Crystal record: Cd2Al2S2Se3 (P-3m1)

This crystal was modelled from Mg2Al2S2Se3 (P-3m1; itself a constructed crystal) by replacing Mg by Cd.

The geometry is from HSE06+D3 (VASP, 450 eV cutoff) under symmetry constraints. Values from r2SCAN+D3(BJ) (our DFT code) and the machine-learned potential PET-MAD-S 1.6+D3(BJ) follow a separate relaxation.

Computing times, on virtual CPUs of a shared AMD EPYC server
Method | k-points | One run
HSE06+D3 (VASP) | 4×4×1 | not given
r2SCAN+D3(BJ) (our DFT code) | 8×8×2 | 38 s on 1 CPU
r2SCAN (GPAW) | 8×8×2 | not given
MGGAC (VASP) | 8×8×2 | not given
HSEsol (our DFT code) | 4×4×1 | 38 s on 1 CPU
PET-MAD-S 1.6+D3(BJ) | n/a | under 1 s on 1 CPU
One run is the wall time to compute the 9-atom cell from scratch, at fixed geometry with those k-points, plus any analysis of its bands, orbitals and charges, which differs between methods. Semilocal runs correct the energies, forces and stresses of HSE06+D3 (VASP) for a coarse k-mesh, and a single run's time leaves them out.

The formation energy's elemental references include the S8 molecule. HSE06+D3 (VASP): In tests on layered crystals, this functional mostly had a layer's own lattice within 1%, but put the layers 2 to 3% too far apart. The HSE06+D3 k-mesh is coarse, which can put its gap about 0.05 eV off.

The crystal is trigonal, P-3m1 (No. 164), with a = 3.889 Å, c = 16.030 Å. Its sites are Cd 2d (1/3, 2/3, 0.1053); Al 2d (2/3, 1/3, 0.3276); S 2d (2/3, 1/3, 0.1930); Se 1a (0, 0, 0), 2d (1/3, 2/3, 0.3921). Al has 1 S at 2.16 and 3 Se at 2.47 Å; Cd has 3 S at 2.65 and 3 Se at 2.81 Å.

At 0 K, HSE06+D3 finds no imaginary vibration at the zone centre.

Property | Method and value
Band gap (eV) | HSE06+D3 gives 1.61, r2SCAN+D3(BJ) gives 1.22
Formation energy (eV/atom) | r2SCAN+D3(BJ) gives −0.943, PET-MAD-S 1.6+D3(BJ) gives −0.948
Volume per atom (Å³) | HSE06+D3 gives 23.33, r2SCAN+D3(BJ) gives 23.11, PET-MAD-S 1.6+D3(BJ) gives 22.96
Bulk modulus (GPa) | PET-MAD-S 1.6+D3(BJ) gives 44
Harmonic-mean electron mass (m_e) | r2SCAN+D3(BJ) gives 0.321
Harmonic-mean hole mass (m_e) | r2SCAN+D3(BJ) gives 0.50

In HSE06+D3 the valence edge is mainly Se p. rVV10 in our DFT code disagrees on the harmonic-mean electron mass, giving 0.125 m_e. All-electron LDA (VWN) in the program FLEUR disagrees on the band gap, giving 0.55 eV.